Relaxed structures: Fm-3m Mg2Si(110) on I-42d CuAlS2(110)

4 cells of Mg2Si(110) on 3 of CuAlS2(110), with [001] along [1-11]; the film is strained by +2.2% and +1.2% in the plane and −0.7% along its normal. The learned potential PET-MAD placed the film on the substrate, for up to three pairs of terminations. DFT then relaxed up to 6 Å on each side of the interface, with the rest of the substrate held and the rest of the film rigid, and the same atoms of each slab alone.

The interface (30 Al, 30 Cu, 80 Mg, 60 S and 40 Si atoms), relaxed in r2SCAN+rVV10:
240
Lattice="6.4192 0 0 0.1767 18.2177 0 0 0 53.76" pbc="T T F"
S 5.421 5.329 7.259
S 3.34 11.401 7.259
S 1.259 17.474 7.259
S 3.221 2.352 7.632
S 1.14 8.424 7.632
S 5.478 14.497 7.632
Cu 2.865 0.174 8.17
Al 5.089 3.421 8.18
Cu 0.784 6.247 8.17
Al 3.008 9.493 8.18
Cu 5.122 12.319 8.17
Al 0.927 15.566 8.18
Cu 4.534 5.835 9.28
Cu 2.453 11.908 9.28
Cu 0.372 17.98 9.28
S 0.036 2.184 9.44
S 4.375 8.257 9.44
S 2.294 14.329 9.44
Al 2.129 3.019 9.461
S 2.254 5.283 9.532
Al 6.468 9.092 9.461
S 0.174 11.355 9.532
Al 4.387 15.164 9.461
S 4.512 17.428 9.532
Al 3.233 0.011 11.327
S 3.211 2.269 11.327
Cu 5.379 3.022 11.286
Al 1.153 6.083 11.327
S 1.13 8.342 11.327
Cu 3.298 9.095 11.286
Al 5.491 12.156 11.327
S 5.468 14.414 11.327
Cu 1.218 15.167 11.286
S 5.436 5.323 11.356
S 3.356 11.396 11.356
S 1.275 17.468 11.356
Al 0 0 13.199
S 6.427 2.257 13.224
Cu 2.169 3.036 13.199
S 2.205 5.334 13.175
Al 4.338 6.073 13.199
S 4.346 8.33 13.224
Cu 0.088 9.109 13.199
S 0.125 11.406 13.175
Al 2.257 12.145 13.199
S 2.265 14.402 13.224
Cu 4.427 15.181 13.199
S 4.463 17.479 13.175
S 5.387 5.293 15.04
S 3.306 11.366 15.04
S 1.225 17.439 15.04
Cu 3.21 0 15.065
S 3.246 2.297 15.09
Al 5.379 3.036 15.065
Cu 1.129 6.073 15.065
S 1.165 8.37 15.09
Al 3.298 9.109 15.065
Cu 5.467 12.145 15.065
S 5.503 14.442 15.09
Al 1.217 15.181 15.065
Cu 0 0 16.931
S 0.036 2.297 16.906
Al 2.169 3.036 16.931
Cu 4.338 6.073 16.931
S 4.375 8.37 16.906
Al 0.088 9.109 16.931
Cu 2.257 12.145 16.931
S 2.294 14.442 16.906
Al 4.427 15.181 16.931
S 2.177 5.293 16.955
S 6.515 11.366 16.955
S 4.434 17.439 16.955
Al 3.21 0 18.797
S 3.217 2.257 18.772
Cu 5.379 3.036 18.797
S 5.415 5.334 18.821
Al 1.129 6.073 18.797
S 1.137 8.33 18.772
Cu 3.298 9.109 18.797
S 3.334 11.406 18.821
Al 5.467 12.145 18.797
S 5.475 14.402 18.772
Cu 1.217 15.181 18.797
S 1.253 17.479 18.821
S 0.099 2.252 20.601
Cu 6.427 9.058 20.648
S 0.144 11.36 20.577
Al 2.241 12.19 20.612
Cu 4.448 15.245 20.633
Al 0.023 0.001 20.689
Cu 2.25 3.044 20.69
S 2.209 5.336 20.652
Al 4.35 6.057 20.713
S 4.248 8.324 20.732
S 2.305 14.442 20.675
S 4.464 17.52 20.666
Cu 5.45 12.209 22.348
S 3.289 11.387 22.439
S 5.593 14.47 22.449
S 3.411 2.282 22.496
Al 5.527 3.049 22.453
Al 3.072 9.093 22.522
Al 1.307 15.205 22.547
S 5.452 5.301 22.568
Cu 1.213 6.095 22.579
S 0.94 8.39 22.637
S 1.22 17.464 22.598
Cu 3.423 18.189 22.646
Cu 1.909 12.376 23.901
S 0.354 2.272 24.139
S 6.35 11.484 24.28
Al 2.491 3.218 24.368
Al 6.219 9.259 24.449
S 2.399 14.494 24.443
S 2.327 5.509 24.46
S 4.024 8.671 24.479
Al 4.696 14.974 24.451
S 4.342 17.227 24.512
Cu 6.438 18.201 24.532
Cu 4.576 5.166 24.786
Mg 1.225 6.771 26.408
Mg 4.627 11.538 26.389
Mg 1.26 16.181 26.368
Mg 4.242 2.607 26.516
Mg 4.507 7.205 26.595
Mg 1.084 11.694 26.575
Si 5.8 14.1 26.553
Mg 0.99 2.592 26.685
Si 5.798 4.839 26.705
Si 6.036 0.322 26.84
Si 6.316 9.211 26.873
Mg 4.612 16.478 26.926
Si 2.849 11.725 28.63
Si 2.794 7.109 28.747
Mg 4.307 14.009 28.747
Mg 1.115 14.061 28.694
Mg 1.07 4.899 28.808
Mg 4.478 9.38 28.768
Si 2.742 16.289 28.783
Mg 1.183 0.362 28.946
Mg 4.281 0.428 28.866
Si 2.69 2.634 28.881
Mg 4.287 4.863 28.867
Mg 1.391 9.398 28.906
Mg 1.155 7.147 31.001
Mg 4.382 7.158 30.994
Si 6.001 9.457 31.025
Mg 1.189 11.745 30.961
Mg 4.427 11.729 30.965
Si 6.02 13.995 30.986
Mg 1.196 16.257 31.017
Mg 4.427 16.27 30.981
Si 5.878 0.344 31.055
Mg 1.085 2.636 31.054
Mg 4.324 2.638 31.062
Si 5.953 4.892 31.063
Mg 1.088 0.342 33.236
Mg 4.287 0.34 33.235
Si 2.711 2.617 33.235
Mg 1.132 4.896 33.236
Mg 4.331 4.895 33.235
Si 2.755 7.172 33.235
Mg 4.375 9.449 33.235
Mg 1.176 9.451 33.236
Si 2.799 11.726 33.235
Mg 1.22 14.005 33.236
Mg 4.42 14.004 33.235
Si 2.843 16.281 33.235
Si 5.898 0.34 35.455
Mg 1.1 2.617 35.454
Mg 4.319 2.619 35.455
Si 5.942 4.895 35.455
Mg 1.144 7.172 35.454
Mg 4.363 7.174 35.455
Si 5.987 9.449 35.455
Mg 1.188 11.726 35.454
Mg 4.408 11.728 35.455
Si 6.031 14.004 35.455
Mg 1.232 16.281 35.454
Mg 4.452 16.283 35.455
Mg 1.088 0.342 37.675
Mg 4.287 0.34 37.673
Si 2.711 2.617 37.674
Mg 1.132 4.896 37.675
Mg 4.331 4.895 37.673
Si 2.755 7.172 37.674
Mg 4.375 9.449 37.673
Mg 1.176 9.451 37.675
Si 2.799 11.726 37.674
Mg 1.22 14.005 37.675
Mg 4.42 14.004 37.673
Si 2.843 16.281 37.674
Si 5.898 0.34 39.893
Mg 1.1 2.617 39.893
Mg 4.319 2.619 39.894
Si 5.942 4.895 39.893
Mg 1.144 7.172 39.893
Mg 4.363 7.174 39.894
Si 5.987 9.449 39.893
Mg 1.188 11.726 39.893
Mg 4.408 11.728 39.894
Si 6.031 14.004 39.893
Mg 1.232 16.281 39.893
Mg 4.452 16.283 39.894
Mg 1.088 0.342 42.113
Mg 4.287 0.34 42.112
Si 2.711 2.617 42.113
Mg 1.132 4.896 42.113
Mg 4.331 4.895 42.112
Si 2.755 7.172 42.113
Mg 4.375 9.449 42.112
Mg 1.176 9.451 42.113
Si 2.799 11.726 42.113
Mg 1.22 14.005 42.113
Mg 4.42 14.004 42.112
Si 2.843 16.281 42.113
Mg 1.122 2.618 44.344
Mg 4.295 2.618 44.346
Mg 1.166 7.172 44.344
Mg 4.339 7.172 44.346
Mg 1.21 11.727 44.344
Mg 4.383 11.727 44.346
Mg 1.254 16.281 44.344
Mg 4.427 16.281 44.346
Si 5.897 0.341 44.374
Si 5.941 4.896 44.374
Si 5.986 9.45 44.374
Si 6.03 14.005 44.374
Mg 1.227 0.344 46.437
Mg 4.139 0.334 46.435
Mg 1.271 4.899 46.437
Mg 4.183 4.888 46.435
Mg 4.227 9.443 46.435
Mg 1.315 9.453 46.437
Mg 1.359 14.008 46.437
Mg 4.271 13.997 46.435
Si 2.705 2.614 46.555
Si 2.749 7.168 46.555
Si 2.793 11.723 46.555
Si 2.838 16.277 46.555

The strained slab of Fm-3m Mg2Si(110) alone (80 Mg and 40 Si atoms), relaxed in r2SCAN+rVV10:
120
Lattice="6.4192 0 0 0.1767 18.2177 0 0 0 33.6" pbc="T T F"
Si 5.913 0.35 6.82
Si 5.958 4.905 6.821
Si 6.001 9.459 6.822
Si 6.047 14.015 6.82
Mg 0.969 2.623 6.947
Mg 4.479 2.635 6.945
Mg 1.014 7.178 6.945
Mg 4.523 7.189 6.944
Mg 1.059 11.733 6.949
Mg 4.568 11.743 6.944
Mg 1.103 16.288 6.944
Mg 4.611 16.298 6.944
Mg 1.08 0.352 9.034
Mg 4.332 0.353 9.036
Si 2.728 2.63 9.004
Mg 1.125 4.907 9.035
Mg 4.375 4.907 9.036
Si 2.772 7.185 9.003
Mg 1.17 9.461 9.035
Mg 4.421 9.462 9.037
Si 2.818 11.74 9.004
Mg 1.216 14.018 9.034
Mg 4.467 14.016 9.036
Si 2.86 16.293 9.003
Si 5.918 0.354 11.284
Mg 1.105 2.627 11.254
Mg 4.353 2.632 11.254
Si 5.963 4.906 11.284
Mg 1.149 7.182 11.254
Mg 4.396 7.186 11.253
Si 6.006 9.461 11.284
Mg 1.194 11.737 11.253
Mg 4.441 11.742 11.254
Si 6.051 14.017 11.284
Mg 1.237 16.292 11.254
Mg 4.484 16.296 11.253
Mg 1.107 0.355 13.46
Mg 4.306 0.353 13.459
Si 2.73 2.63 13.46
Mg 1.151 4.909 13.46
Mg 4.35 4.907 13.459
Si 2.774 7.184 13.46
Mg 1.195 9.463 13.46
Mg 4.395 9.461 13.459
Si 2.818 11.739 13.46
Mg 1.239 14.018 13.46
Mg 4.439 14.016 13.459
Si 2.862 16.293 13.46
Si 5.917 0.353 15.679
Mg 1.119 2.63 15.678
Mg 4.338 2.632 15.68
Si 5.962 4.907 15.679
Mg 1.163 7.184 15.678
Mg 4.383 7.186 15.68
Si 6.006 9.461 15.679
Mg 1.207 11.739 15.678
Mg 4.427 11.741 15.68
Si 6.05 14.016 15.679
Mg 1.251 16.293 15.678
Mg 4.471 16.295 15.68
Mg 1.107 0.355 17.899
Mg 4.306 0.353 17.898
Si 2.73 2.63 17.898
Mg 1.151 4.909 17.899
Mg 4.35 4.907 17.898
Si 2.774 7.184 17.898
Mg 1.195 9.463 17.899
Mg 4.395 9.461 17.898
Si 2.818 11.739 17.898
Mg 1.239 14.018 17.899
Mg 4.439 14.016 17.898
Si 2.862 16.293 17.898
Si 5.917 0.353 20.118
Mg 1.119 2.63 20.117
Mg 4.338 2.632 20.118
Si 5.962 4.907 20.118
Mg 1.163 7.184 20.117
Mg 4.383 7.186 20.118
Si 6.006 9.461 20.118
Mg 1.207 11.739 20.117
Mg 4.427 11.741 20.118
Si 6.05 14.016 20.118
Mg 1.251 16.293 20.117
Mg 4.471 16.295 20.118
Mg 1.107 0.355 22.337
Mg 4.306 0.353 22.337
Si 2.73 2.63 22.337
Mg 1.151 4.909 22.337
Mg 4.35 4.907 22.337
Si 2.774 7.184 22.337
Mg 1.195 9.463 22.337
Mg 4.395 9.461 22.337
Si 2.818 11.739 22.337
Mg 1.239 14.018 22.337
Mg 4.439 14.016 22.337
Si 2.862 16.293 22.337
Si 5.917 0.354 24.598
Mg 1.141 2.63 24.569
Mg 4.314 2.631 24.571
Si 5.961 4.908 24.598
Mg 1.185 7.185 24.569
Mg 4.358 7.185 24.571
Si 6.005 9.463 24.598
Mg 1.229 11.739 24.569
Mg 4.402 11.739 24.571
Si 6.049 14.017 24.598
Mg 1.274 16.294 24.569
Mg 4.447 16.294 24.571
Mg 4.158 0.346 26.66
Mg 1.246 0.357 26.662
Mg 1.29 4.911 26.662
Mg 4.202 4.901 26.66
Mg 1.334 9.466 26.662
Mg 4.246 9.455 26.66
Mg 1.378 14.02 26.662
Mg 4.29 14.009 26.66
Si 2.724 2.626 26.78
Si 2.768 7.181 26.78
Si 2.813 11.735 26.78
Si 2.857 16.29 26.78
